Relaxed point defects in Tb2SeF4 (R-3m)

Each is one defect in a periodic cell, named by the atoms that it adds and removes. Nearby atoms may have rearranged, and its site needn't be the most stable one. Unless it was free, the lattice is the bulk crystal's, which may come from another functional.

One F vacancy (F27Se7Tb14, charge -1), loosely relaxed in r2SCAN:
48
Lattice="-1.9775 -5.7087 7.4329 -5.9326 -1.1417 -7.4329 3.9551 -4.567 -7.4329" pbc="T T T"
F -1.975 -5.713 -11.743
F -3.968 -4.617 -10.559
F -0.032 -4.53 -10.555
Tb -1.972 -5.711 -9.47
Se -1.975 -8.023 -7.475
Se -3.979 -4.558 -7.47
Se 0.036 -4.554 -7.471
Se -5.926 -1.14 -7.426
Tb -1.946 -10.303 -5.393
Tb -3.775 -6.761 -5.434
Tb -0.17 -6.743 -5.439
Tb -1.987 -3.632 -5.44
Tb -5.97 -3.443 -5.394
Tb 1.981 -3.387 -5.393
F 0.002 -9.083 -5.272
F -5.887 -5.733 -5.265
F -0.048 -2.311 -5.257
F -3.93 -9.121 -5.235
F 1.958 -5.697 -5.242
F -3.954 -2.316 -5.239
F -1.969 -7.939 -4.325
F -3.9 -4.61 -4.32
F -0.053 -4.598 -4.32
F -3.96 -6.868 -3.126
F 0.011 -6.855 -3.126
F -5.879 -3.422 -3.126
F -1.974 -3.414 -3.13
F -3.973 -9.14 -2.19
F 0 -9.142 -2.207
F -5.927 -5.707 -2.204
F -1.976 -5.713 -2.197
F 1.991 -5.732 -2.195
F -3.94 -2.268 -2.198
F 0.014 -2.29 -2.196
Tb -5.923 -7.981 -2.04
Tb -1.977 -7.99 -2.039
Tb 1.973 -8.001 -2.036
Tb -3.943 -4.567 -2.034
Tb 0.001 -4.576 -2.037
Tb -1.958 -1.154 -2.041
Se -0.013 -6.867 -0.009
Se -3.949 -6.844 -0.008
Se -1.963 -3.435 -0.01
Tb -1.977 -5.71 2.061
F -0.084 -6.915 3.151
F -3.97 -6.741 3.153
F -1.882 -3.474 3.154
F -1.972 -5.716 4.351

One F vacancy (F27Se7Tb14, charge -2, atomic moments summing to 0.6 μB), loosely relaxed in r2SCAN:
48
Lattice="-1.9775 -5.7087 7.4329 -5.9326 -1.1417 -7.4329 3.9551 -4.567 -7.4329" pbc="T T T"
F -1.978 -5.709 -11.74
F -1.945 -7.971 -10.543
F -3.949 -4.62 -10.545
F -0.039 -4.532 -10.545
F -1.994 -3.44 -9.588
Tb -1.968 -5.712 -9.438
Se -1.974 -8.056 -7.489
Se 0.071 -4.554 -7.481
Se -4.003 -4.548 -7.472
Tb -1.935 -10.316 -5.395
Tb -3.695 -6.726 -5.421
Tb -0.248 -6.698 -5.431
Tb -1.987 -3.699 -5.428
Tb -5.983 -3.463 -5.393
Tb 1.992 -3.389 -5.387
F 0.012 -9.074 -5.298
F -5.877 -5.756 -5.29
F -3.956 -2.318 -5.251
F -0.06 -2.305 -5.264
F -3.921 -9.118 -5.237
F 1.952 -5.701 -5.241
F -1.955 -7.966 -4.333
F -3.954 -4.583 -4.304
F -0.018 -4.561 -4.323
F -3.959 -6.895 -3.112
F 0.034 -6.853 -3.113
F -1.975 -3.403 -3.119
F -5.935 -5.714 -2.259
F 0.005 -9.144 -2.224
F -1.983 -5.707 -2.169
F 1.991 -5.724 -2.167
F -3.942 -2.265 -2.2
F 0.023 -2.287 -2.213
Tb -5.917 -7.973 -2.048
Tb -1.976 -7.983 -2.033
Tb 1.969 -7.991 -2.044
Tb -3.953 -4.558 -2.026
Tb -0.004 -4.572 -2.031
Tb -1.954 -1.154 -2.043
Se -0.053 -6.884 -0.025
Se -7.896 -6.845 -0.003
Se -3.973 -6.84 -0.014
Se -1.944 -3.42 -0.02
Tb -1.971 -5.715 2.046
F -0.091 -6.929 3.157
F -3.979 -6.729 3.152
F -1.859 -3.49 3.153
F -1.982 -5.723 4.341

One Se vacancy (F28Se6Tb14, charge -2, atomic moments summing to 1.3 μB), loosely relaxed in r2SCAN:
48
Lattice="-1.9775 -5.7087 7.4329 -5.9326 -1.1417 -7.4329 3.9551 -4.567 -7.4329" pbc="T T T"
F -1.979 -5.714 -12.244
F -1.838 -7.769 -10.752
F -3.832 -4.805 -10.751
F -0.266 -4.557 -10.752
Tb -1.975 -5.71 -9.667
Se -1.952 -7.924 -7.49
Se -3.901 -4.637 -7.477
Se -0.093 -4.576 -7.489
Tb -2.118 -10.276 -5.676
Tb 2.036 -3.572 -5.684
Tb -5.856 -3.316 -5.665
Tb -0.035 -6.939 -5.371
Tb -4.014 -6.794 -5.355
Tb -1.896 -3.413 -5.353
F -0.1 -9.203 -5.271
F -1.977 -5.714 -5.294
F -5.938 -5.597 -5.279
F 0.111 -2.336 -5.281
F -4.069 -9.04 -5.243
F 1.935 -5.864 -5.21
F -3.81 -2.25 -5.209
F -2.033 -7.936 -4.362
F -0.029 -4.626 -4.366
F -3.873 -4.571 -4.339
F -0.078 -6.854 -3.111
F -3.923 -6.8 -3.086
F -1.918 -3.489 -3.089
F -0.143 -9.174 -2.242
F -4.061 -9.088 -2.168
F 1.987 -5.828 -2.172
F -1.976 -5.71 -2.155
F -5.887 -5.562 -2.235
F 0.118 -2.384 -2.204
F -3.85 -2.22 -2.176
Tb -2.056 -8.01 -2.098
Tb 0.062 -4.629 -2.098
Tb -3.917 -4.484 -2.079
Tb 1.904 -8.108 -1.783
Tb -5.984 -7.855 -1.769
Tb -1.832 -1.146 -1.767
Se -3.86 -6.841 0.04
Se -0.052 -6.785 0.025
Se -1.999 -3.503 0.042
Tb -1.977 -5.714 2.218
F -3.687 -6.867 3.303
F -0.12 -6.617 3.303
F -2.11 -3.657 3.306
F -1.973 -5.711 4.796

One Se vacancy (F28Se6Tb14, charge -1, atomic moments summing to 0.6 μB), loosely relaxed in r2SCAN:
48
Lattice="-1.9775 -5.7087 7.4329 -5.9326 -1.1417 -7.4329 3.9551 -4.567 -7.4329" pbc="T T T"
F -1.969 -5.722 -11.949
F -1.929 -7.932 -10.603
F -3.879 -4.622 -10.607
F -0.095 -4.576 -10.644
Tb -1.962 -5.722 -9.579
Se -0.009 -4.588 -7.469
Se -1.983 -7.993 -7.444
Se -3.899 -4.624 -7.447
Tb -2.045 -10.314 -5.511
Tb -5.872 -3.399 -5.506
Tb 2.001 -3.431 -5.517
Tb 0.013 -6.876 -5.404
Tb -3.968 -6.837 -5.386
Tb -1.943 -3.431 -5.384
F -0.049 -9.153 -5.265
F -5.933 -5.688 -5.252
F -1.959 -5.706 -5.257
F 1.996 -5.741 -5.326
F 0.013 -2.3 -5.29
F -3.985 -9.099 -5.242
F -3.878 -2.298 -5.192
F -2.007 -7.95 -4.321
F -3.935 -4.591 -4.322
F 0.03 -4.586 -4.346
F -3.982 -6.838 -3.103
F -0.016 -6.833 -3.128
F -1.943 -3.475 -3.128
F -0.072 -9.126 -2.258
F -3.965 -9.124 -2.161
F -1.992 -5.718 -2.191
F 1.982 -5.736 -2.195
F -3.902 -2.271 -2.186
F 0.034 -2.325 -2.208
Tb -2.009 -7.994 -2.065
F -5.947 -5.683 -2.123
Tb 0.017 -4.588 -2.063
Tb -3.964 -4.548 -2.046
Tb -5.953 -7.993 -1.93
Tb 1.921 -8.025 -1.94
Tb -1.907 -1.109 -1.94
Se -3.942 -6.836 0.019
Se -0.059 -6.797 -0.001
Se -1.964 -3.433 -0.006
Tb -1.989 -5.703 2.129
F -3.855 -6.847 3.193
F -0.073 -6.804 3.159
F -2.022 -3.493 3.156
F -1.982 -5.702 4.5

One Se vacancy (F28Se6Tb14, charge -3, atomic moments summing to 0.8 μB), loosely relaxed in r2SCAN:
48
Lattice="-1.9775 -5.7087 7.4329 -5.9326 -1.1417 -7.4329 3.9551 -4.567 -7.4329" pbc="T T T"
F -1.992 -5.739 -12.064
F -3.857 -4.645 -10.661
F -1.929 -7.871 -10.645
Tb -1.934 -5.719 -9.636
F -2.005 -3.414 -9.545
Se -1.996 -7.989 -7.462
Se -3.911 -4.62 -7.464
Se -0.07 -4.594 -7.462
Tb 2.106 -3.562 -5.704
Tb -2.055 -10.354 -5.581
Tb -5.933 -3.393 -5.572
Tb -0.052 -6.895 -5.386
Tb -4.009 -6.813 -5.391
F -0.1 -9.168 -5.282
F -3.989 -9.08 -5.259
F -1.997 -5.692 -5.298
Tb -1.904 -3.37 -5.347
F 0.115 -2.339 -5.314
F -3.917 -2.324 -5.249
F 1.9 -5.855 -5.061
F -1.987 -7.899 -4.347
F -3.953 -4.621 -4.331
F -0.045 -4.6 -4.348
F -2.217 -10.216 -3.331
F -3.935 -6.872 -3.126
F -0.014 -6.832 -3.125
F -1.968 -3.562 -3.143
F -0.101 -9.132 -2.279
F -1.986 -5.74 -2.169
F 1.983 -5.727 -2.163
F -5.892 -5.63 -2.209
F 0.063 -2.355 -2.215
F -3.919 -2.24 -2.181
Tb -2.01 -8.018 -2.097
Tb 0.028 -4.57 -2.096
Tb -3.925 -4.451 -2.087
Tb -5.946 -7.973 -1.946
Tb 1.917 -8.036 -1.921
Tb -1.441 -0.845 -1.18
Se -3.945 -6.825 -0.024
Se -0.056 -6.776 -0.007
Se -2.031 -3.479 0.044
F -0.023 -4.525 2.123
Tb -2.024 -5.749 2.181
F -3.836 -6.903 3.02
F -0.076 -6.683 3.194
F -2.067 -3.626 3.211
F -1.965 -5.719 4.588

One Tb vacancy (F28Se7Tb13, charge -3), loosely relaxed in r2SCAN:
48
Lattice="-1.9775 -5.7087 7.4329 -5.9326 -1.1417 -7.4329 3.9551 -4.567 -7.4329" pbc="T T T"
F -1.983 -5.714 -11.92
Se -1.967 -8.087 -7.39
Se -4.051 -4.529 -7.392
Se 0.081 -4.506 -7.39
Tb -2.061 -10.287 -5.366
Tb -0.032 -6.887 -5.43
Tb -3.976 -6.817 -5.428
Tb 2.019 -3.491 -5.36
Tb -5.91 -3.357 -5.363
Tb -1.945 -3.434 -5.431
F -1.981 -5.709 -5.348
F -0.034 -9.171 -5.187
F -3.996 -9.096 -5.242
F 1.953 -5.764 -5.249
F -5.953 -5.671 -5.186
F -3.904 -2.275 -5.245
F 0.04 -2.294 -5.186
F -2.049 -7.947 -4.353
F -0.011 -4.647 -4.356
F -3.886 -4.54 -4.355
F 1.908 -8.01 -4.301
F -5.917 -7.929 -4.302
F -1.932 -1.195 -4.301
F -1.801 -10.153 -3.159
F -0.123 -6.888 -3.176
F -3.93 -6.734 -3.171
F -5.91 -3.641 -3.157
F -1.89 -3.518 -3.175
F 1.779 -3.337 -3.155
F 1.872 -5.776 -2.254
F -3.959 -9.017 -2.247
F -3.845 -2.341 -2.25
F 0.074 -9.071 -2.111
Tb -2.005 -8.037 -2.055
F -5.915 -5.805 -2.107
F -1.979 -5.712 -2.113
Tb 0.055 -4.572 -2.058
Tb -3.978 -4.52 -2.057
F -0.095 -2.256 -2.113
Tb -5.924 -8.099 -2.028
Tb 2.067 -7.935 -2.026
Tb -2.069 -1.093 -2.026
Se -3.915 -6.878 0.034
Se 0.003 -6.812 0.031
Se -2.022 -3.448 0.033
Tb -1.984 -5.713 2.07
F -1.978 -5.711 4.306
Se -1.974 -5.716 7.413

One Tb vacancy (F28Se7Tb13, charge -2, atomic moments summing to 0.7 μB), loosely relaxed in r2SCAN:
48
Lattice="-1.9775 -5.7087 7.4329 -5.9326 -1.1417 -7.4329 3.9551 -4.567 -7.4329" pbc="T T T"
F -1.965 -5.707 -11.908
Se -1.986 -8.067 -7.426
Se -4.058 -4.529 -7.391
Se 0.088 -4.547 -7.415
Tb -0.001 -6.884 -5.396
Tb -3.979 -6.808 -5.423
F -1.964 -5.712 -5.371
Tb -1.942 -3.432 -5.414
Tb -2.034 -10.302 -5.32
F 1.973 -5.745 -5.252
Tb 2.046 -3.468 -5.315
Tb -5.9 -3.363 -5.344
F -0.029 -9.168 -5.192
F -3.964 -9.091 -5.248
F -5.954 -5.676 -5.179
F -3.905 -2.28 -5.248
F 0.038 -2.303 -5.194
F -2.032 -7.946 -4.358
F 0 -4.646 -4.356
F -3.878 -4.543 -4.361
F 1.905 -8 -4.316
F -5.91 -7.946 -4.305
F -1.943 -1.196 -4.313
F -0.115 -6.885 -3.161
F -3.929 -6.735 -3.174
F -5.914 -3.652 -3.156
F -1.884 -3.512 -3.175
F -1.817 -10.164 -3.142
F 1.782 -3.333 -3.132
F 1.871 -5.771 -2.253
F -3.858 -2.355 -2.26
F -3.962 -9.014 -2.233
F 0.056 -9.085 -2.127
Tb -2.014 -8.024 -2.064
Tb 2.034 -7.932 -2.058
F -5.934 -5.809 -2.102
F -1.98 -5.709 -2.114
Tb 0.051 -4.572 -2.051
Tb -3.985 -4.54 -2.076
F -0.096 -2.247 -2.099
Tb -2.076 -1.115 -2.052
Tb -5.931 -8.1 -2.029
Se 1.955 -10.223 -0.017
Se -3.94 -6.856 0.035
Se -0.009 -6.857 0.036
Se -2.031 -3.428 0.03
Tb -1.973 -5.717 2.061
F -1.983 -5.715 4.295

One interstitial F atom (F29Se7Tb14, charge +1), loosely relaxed in r2SCAN:
50
Lattice="-1.9775 -5.7087 7.4329 -5.9326 -1.1417 -7.4329 3.9551 -4.567 -7.4329" pbc="T T T"
F -1.939 -5.654 -11.862
F -3.867 -4.521 -10.634
F -1.964 -7.938 -10.473
F -3.909 -6.783 -9.662
F -0.027 -6.748 -9.745
Tb -1.949 -5.556 -9.539
F -3.315 -10.256 -7.521
Se -1.797 -7.767 -7.5
Se -3.891 -4.49 -7.534
Se -0.025 -4.422 -7.522
Tb -1.905 -10.067 -5.612
Tb -1.974 -3.297 -5.559
Tb -3.901 -6.799 -5.515
Tb 1.982 -3.391 -5.454
F -3.953 -2.105 -5.488
Tb -0.022 -6.673 -5.439
F -3.937 -9.071 -5.348
F -5.871 -5.663 -5.349
F -2.001 -5.569 -5.264
Tb -5.872 -3.391 -5.239
F 1.943 -5.653 -5.073
F -5.892 -7.919 -4.352
F -1.91 -7.91 -4.431
F -3.99 -4.392 -4.404
F -0.013 -4.432 -4.389
F -1.913 -10.156 -3.286
F -3.819 -6.671 -3.256
F -2.057 -3.262 -3.285
F -0.019 -6.722 -3.169
F 0.033 -2.289 -2.483
Tb -2.074 -1.036 -2.376
F -3.906 -8.983 -2.324
F -5.911 -5.7 -2.277
F 0.072 -9.02 -2.205
Tb -3.968 -4.497 -2.155
Tb -5.937 -7.99 -2.114
Tb -1.921 -7.837 -2.118
F -1.923 -5.481 -2.145
Tb 0.096 -4.49 -2.127
Tb 2.056 -7.89 -2.003
Se 0.029 -6.766 -0.05
Se -3.892 -6.675 -0.133
Se -1.773 -2.941 -0.074
Se -0.514 -0.798 -0.093
Tb -1.897 -5.646 2.043
F -3.812 -4.391 2.007
F -1.937 -7.898 2.11
F -3.92 -6.69 2.856
F -1.859 -3.42 3.147
F -1.979 -5.681 4.311

One interstitial Se atom (F28Se8Tb14, charge -2), loosely relaxed in r2SCAN:
50
Lattice="-1.9775 -5.7087 7.4329 -5.9326 -1.1417 -7.4329 3.9551 -4.567 -7.4329" pbc="T T T"
F -2.102 -5.732 -11.778
F -0.094 -4.637 -10.452
F -2.006 -3.437 -9.578
Tb -1.991 -5.788 -9.475
F -0.022 -6.883 -9.294
Se -3.925 -5.095 -7.547
Se -2.001 -8.168 -7.431
Se -0.167 -4.512 -7.414
Se -3.941 -2.164 -6.938
Tb -3.938 -6.945 -5.468
Tb -0.002 -6.852 -5.466
Tb 1.84 -3.419 -5.455
Tb -5.913 -3.337 -5.379
Tb -1.944 -10.289 -5.257
F 0.003 -9.073 -5.314
F -1.948 -5.777 -5.289
Tb -2.076 -3.45 -5.34
F -3.983 -9.211 -5.243
F -5.874 -5.668 -5.244
F 1.909 -5.733 -5.235
F -0.085 -2.25 -5.227
F -3.865 -4.674 -4.368
F -2.022 -8.035 -4.323
F -0.014 -4.535 -4.322
F -3.949 -2.288 -4.346
F -4.005 -6.919 -3.17
F -0.005 -6.862 -3.216
F 1.944 -3.375 -3.156
F -5.867 -3.505 -3.098
F -1.972 -3.316 -3.076
F -0.059 -9.142 -2.479
F -1.931 -5.65 -2.5
F 1.994 -5.785 -2.419
Tb -5.924 -8.031 -2.222
Tb 1.962 -8.052 -2.063
Tb -1.955 -7.948 -2.064
F -5.906 -5.771 -2.115
Tb -3.911 -4.565 -2.072
Tb 0.032 -4.592 -2.061
F 0.019 -2.268 -2.12
Tb -2.046 -1.139 -2.066
Se -3.385 -6.518 -0.155
Se 1.358 -10.074 -0.12
Se 0.031 -6.87 -0.112
Se -1.858 -3.352 0.014
Tb -1.916 -5.625 1.988
F -0.015 -6.852 2.922
F -3.917 -6.694 3.073
F -1.972 -3.47 3.111
F -1.89 -5.738 4.292

One interstitial Se atom (F28Se8Tb14, charge -1, atomic moments summing to 0.7 μB), relaxed in r2SCAN:
50
Lattice="-1.9775 -5.7087 7.4329 -5.9326 -1.1417 -7.4329 3.9551 -4.567 -7.4329" pbc="T T T"
F -2.065 -5.76 -11.709
F -1.96 -8.037 -10.479
F -0.047 -4.757 -10.49
F -3.955 -4.539 -10.451
Tb -1.961 -5.784 -9.423
Se -1.995 -8.097 -7.422
Se -3.863 -4.785 -7.372
Se -0.187 -4.602 -7.416
Se -4.795 -1.739 -7.137
Tb 0.045 -6.823 -5.471
Tb -3.899 -6.951 -5.436
Tb -1.999 -3.476 -5.409
Tb -1.848 -10.268 -5.276
F -3.926 -9.249 -5.309
F 2.014 -5.74 -5.314
Tb -5.839 -3.504 -5.283
Tb 1.913 -3.443 -5.29
F -5.87 -5.774 -5.211
F -1.937 -5.77 -5.16
F -0.015 -2.292 -5.226
F -3.83 -2.353 -4.693
F -1.99 -8.083 -4.302
F 0.059 -4.556 -4.313
F -3.934 -4.685 -4.241
F 0.042 -6.805 -3.202
F -3.94 -6.931 -3.13
F -1.894 -3.384 -3.149
F -0.075 -9.131 -2.718
F -1.95 -5.696 -2.293
F -3.879 -9.188 -2.212
Tb -5.803 -8.037 -2.16
Tb 1.946 -7.972 -2.155
F 1.981 -5.702 -2.244
Tb -2.038 -1.201 -2.164
F -5.906 -5.742 -2.141
F 0.038 -2.223 -2.122
Tb -1.902 -7.986 -2.039
Tb -3.937 -4.647 -1.972
Tb 0.012 -4.522 -2.01
F -3.952 -2.402 -2.037
Se 0.943 -9.753 -0.294
Se -0.023 -6.703 -0.077
Se -3.69 -6.861 -0.028
Se -1.89 -3.388 -0.023
Tb -1.925 -5.693 1.977
F -3.886 -4.502 2.043
F 0.057 -6.93 3.003
F -3.853 -6.724 3.04
F -1.917 -3.437 3.044
F -1.845 -5.718 4.265

One interstitial Se atom (F28Se8Tb14, charge -3, atomic moments summing to 0.7 μB), loosely relaxed in r2SCAN:
50
Lattice="-1.9775 -5.7087 7.4329 -5.9326 -1.1417 -7.4329 3.9551 -4.567 -7.4329" pbc="T T T"
F -2.102 -5.733 -11.743
F -3.994 -4.517 -10.541
F -1.887 -7.995 -10.439
F -0.099 -4.639 -10.442
F -1.996 -3.449 -9.567
Tb -1.996 -5.783 -9.463
F 0.011 -6.856 -9.258
Se -3.882 -5.111 -7.505
Se -2.003 -8.167 -7.424
Se -0.17 -4.513 -7.406
Se -4.096 -2.162 -6.949
Tb -3.929 -7.008 -5.474
Tb 0.037 -6.822 -5.483
Tb -2.228 -3.523 -5.447
Tb 1.814 -3.436 -5.433
Tb -1.923 -10.32 -5.265
F -3.987 -9.25 -5.27
F 0.03 -9.044 -5.346
F 1.953 -5.729 -5.297
Tb -5.801 -3.426 -5.269
F -0.123 -2.258 -5.268
F -5.862 -5.751 -5.246
F -1.96 -5.82 -5.24
F -2.035 -8.085 -4.325
F -3.916 -4.704 -4.27
F 0.027 -4.565 -4.315
F -3.912 -2.265 -4.3
F -3.976 -6.973 -3.182
F -0.013 -6.87 -3.247
F -1.951 -3.313 -3.102
F -0.081 -9.13 -2.561
F -1.922 -5.649 -2.469
F 1.967 -5.777 -2.417
Tb -5.884 -7.968 -2.191
F -5.87 -5.705 -2.2
Tb -1.963 -7.953 -2.078
Tb 1.946 -8.039 -2.076
Tb 0.035 -4.535 -2.06
F 0.03 -2.223 -2.126
Tb -2.03 -1.12 -2.096
Tb -3.869 -4.519 -2.01
Se 1.28 -9.96 -0.184
Se -3.464 -6.553 -0.164
Se -0.009 -6.823 -0.13
Se -1.829 -3.362 0.007
Tb -1.927 -5.659 1.966
F -0.028 -6.91 2.926
F -3.902 -6.635 3.069
F -1.924 -3.457 3.1
F -1.872 -5.711 4.277

One interstitial Tb atom (F28Se7Tb15, charge +3), loosely relaxed in r2SCAN:
50
Lattice="-1.9775 -5.7087 7.4329 -5.9326 -1.1417 -7.4329 3.9551 -4.567 -7.4329" pbc="T T T"
F -1.938 -5.91 -11.759
F -0.106 -4.735 -10.571
F -3.907 -4.602 -10.551
Tb -2.181 -5.573 -9.247
F -0.022 -6.85 -9.045
Se -2.063 -7.997 -7.433
Se -4.031 -4.623 -7.438
Se 0.036 -4.524 -7.438
F -3.974 -2.261 -5.827
Tb -1.967 -10.054 -5.628
Tb -1.795 -3.581 -5.613
Tb -6.186 -3.547 -5.631
Tb -4 -6.909 -5.391
Tb -0.026 -6.886 -5.385
Tb 1.947 -3.408 -5.395
F -2 -5.782 -5.272
F 1.896 -5.698 -5.276
F -3.981 -9.196 -5.18
F -5.912 -5.727 -5.204
F -0.024 -2.274 -5.194
F -3.896 -4.429 -4.389
F -1.977 -8.065 -4.318
F -0.078 -4.555 -4.311
F -2.145 -1.2 -4.3
Tb -3.986 -2.318 -3.718
F -0.001 -6.869 -3.131
F -3.968 -6.793 -3.123
F -5.771 -3.485 -3.103
F -2.117 -3.334 -3.071
F -0.047 -9.161 -2.254
F -3.955 -9.084 -2.174
F 1.999 -5.756 -2.249
F -1.963 -5.706 -2.233
F 0.023 -2.349 -2.185
Tb -5.951 -8.014 -2.053
F -5.992 -5.76 -2.142
Tb -1.951 -7.975 -2.042
Tb 1.931 -8.006 -2.044
Tb 0.012 -4.638 -2.039
Tb -3.978 -4.824 -1.813
Tb -1.765 -1.063 -1.819
Se 1.929 -10.228 0.002
Se -3.882 -6.88 0.004
Se 0.003 -6.879 -0.001
Se -1.965 -3.508 0.004
Tb -1.94 -5.741 2.039
F -3.914 -4.583 2.176
F -0.006 -6.866 3.128
F -1.947 -3.414 3.112
F -2.025 -5.763 4.317

One interstitial Tb atom (F28Se7Tb15, charge +2, atomic moments summing to 1 μB), relaxed in r2SCAN:
50
Lattice="-1.9775 -5.7087 7.4329 -5.9326 -1.1417 -7.4329 3.9551 -4.567 -7.4329" pbc="T T T"
F -1.966 -5.87 -11.808
F -0.106 -4.686 -10.574
F -3.922 -4.598 -10.557
Tb -2.107 -5.601 -9.338
F 0.049 -6.893 -9.011
Se -2.07 -7.997 -7.444
Se -4.022 -4.652 -7.44
Se 0.027 -4.51 -7.432
F -4.025 -2.248 -5.856
Tb -1.983 -10.076 -5.622
Tb -6.146 -3.544 -5.616
Tb -1.874 -3.558 -5.524
Tb -4.001 -6.899 -5.393
Tb -0.025 -6.866 -5.397
Tb 1.928 -3.416 -5.4
F -2.001 -5.786 -5.271
F 1.905 -5.71 -5.291
F -3.992 -9.183 -5.199
F -5.917 -5.736 -5.181
F -0.039 -2.275 -5.182
F -1.989 -8.058 -4.323
F -0.064 -4.571 -4.309
F -3.897 -4.482 -4.343
F -2.117 -1.138 -4.283
Tb -3.979 -2.308 -3.717
F -0.003 -6.871 -3.139
F -3.965 -6.809 -3.118
F -5.806 -3.511 -3.128
F -2.059 -3.346 -3.05
F -0.045 -9.156 -2.266
F 2.004 -5.759 -2.256
F -3.96 -9.086 -2.173
F -1.957 -5.714 -2.23
F 0.026 -2.333 -2.166
Tb 1.938 -8.008 -2.06
F -5.978 -5.765 -2.131
Tb -5.946 -8.025 -2.04
Tb -1.954 -7.986 -2.043
Tb 0.029 -4.627 -2.036
Tb -3.968 -4.81 -1.819
Tb -1.798 -1.069 -1.821
Se 1.914 -10.193 -0.018
Se -3.879 -6.878 0.009
Se -0.003 -6.872 -0.003
Se -1.946 -3.556 0.015
Tb -1.957 -5.74 2.056
F -3.933 -4.565 2.155
F -0.012 -6.871 3.134
F -1.963 -3.424 3.106
F -2.009 -5.751 4.324

F in place of one Se atom (F29Se6Tb14, charge +1), loosely relaxed in r2SCAN:
49
Lattice="-1.9775 -5.7087 7.4329 -5.9326 -1.1417 -7.4329 3.9551 -4.567 -7.4329" pbc="T T T"
F -1.844 -5.748 -11.675
F -3.872 -4.591 -10.521
Tb -1.952 -5.667 -9.432
Se -1.932 -7.971 -7.387
Se -3.999 -4.6 -7.443
Se -0.02 -4.529 -7.385
F -4.083 -2.171 -5.615
F -3.971 -9.354 -5.544
F 2.18 -5.563 -5.546
Tb -3.941 -6.909 -5.388
Tb 0.059 -6.766 -5.436
Tb -5.904 -3.481 -5.355
Tb -2.08 -3.398 -5.42
Tb -1.9 -10.214 -5.262
Tb 1.864 -3.351 -5.305
F -1.977 -5.698 -5.167
F -0.075 -2.256 -5.151
F 0.03 -9.069 -5.103
F -5.935 -5.734 -5.145
F -3.955 -4.379 -4.357
F -5.845 -8.077 -4.3
F -2.204 -8.049 -4.258
F 1.994 -7.788 -4.348
F 0.157 -4.668 -4.297
F -2.124 -1.199 -4.271
F -0.058 -6.957 -3.129
F -4.104 -6.668 -3.131
F -5.91 -3.526 -3.068
F -1.937 -3.503 -3.145
F -1.901 -10.188 -3.003
F 0.026 -2.343 -2.334
F -3.96 -9.056 -2.175
F -1.987 -5.744 -2.168
F 1.979 -5.722 -2.239
F -3.917 -2.259 -2.201
Tb 1.98 -7.934 -2.084
F 0.109 -9.177 -1.96
Tb -6.004 -7.975 -1.984
Tb -1.946 -8.005 -1.967
Tb -3.963 -4.563 -2.032
Tb -0.022 -4.599 -2.028
Tb -1.877 -1.163 -1.988
F -6.059 -5.733 -1.925
F 0.002 -0.453 -0.68
Se 0.015 -6.859 0.021
Se -3.942 -6.807 0.026
Se -1.946 -3.408 -0.004
Tb -1.984 -5.694 1.965
F -1.975 -5.664 4.2

F in place of one Tb atom (F29Se7Tb13, charge -2), loosely relaxed in r2SCAN:
49
Lattice="-1.9775 -5.7087 7.4329 -5.9326 -1.1417 -7.4329 3.9551 -4.567 -7.4329" pbc="T T T"
F -2.001 -5.724 -11.895
F -1.508 -5.444 -8.414
Se -0.139 -4.641 -7.636
Se -1.976 -8.153 -7.385
Se -4.166 -4.515 -7.353
Tb -3.955 -6.78 -5.469
Tb -2.047 -10.305 -5.403
Tb -0.014 -6.94 -5.408
F -1.945 -5.683 -5.442
F 1.907 -5.681 -5.426
Tb -5.98 -3.367 -5.356
Tb -2.018 -3.417 -5.414
F 0.041 -2.398 -5.342
F -3.954 -2.272 -5.269
F -0.004 -9.203 -5.171
F -3.947 -9.06 -5.167
F -5.967 -5.707 -5.153
Tb 2.115 -3.421 -5.196
F -1.995 -7.89 -4.394
F 0.044 -4.653 -4.397
F -3.856 -4.531 -4.356
F -1.903 -1.251 -4.384
F 1.912 -7.895 -4.328
F -1.779 -10.15 -3.223
F -0.119 -6.865 -3.158
F -3.924 -6.715 -3.222
F -5.902 -3.655 -3.151
F -1.813 -3.514 -3.2
F 1.829 -3.369 -3.053
F -3.946 -8.973 -2.303
F -3.772 -2.359 -2.321
F 1.871 -5.786 -2.224
F -0.055 -2.228 -2.151
F 0.022 -9.064 -2.098
Tb -2.012 -7.966 -2.141
F -5.942 -5.837 -2.123
F -1.989 -5.689 -2.126
Tb 0.053 -4.578 -2.067
Tb -4.009 -4.521 -2.052
Tb -2.001 -1.102 -2.139
Tb -5.908 -8.098 -1.977
Tb 2.055 -7.946 -2.026
Se 1.866 -10.246 -0.031
Se -3.935 -6.899 -0.002
Se -0.025 -6.891 0.047
Se -2.027 -3.469 0.012
Tb -1.971 -5.762 2.008
F -0.054 -6.866 3.165
F -2.049 -5.658 4.244
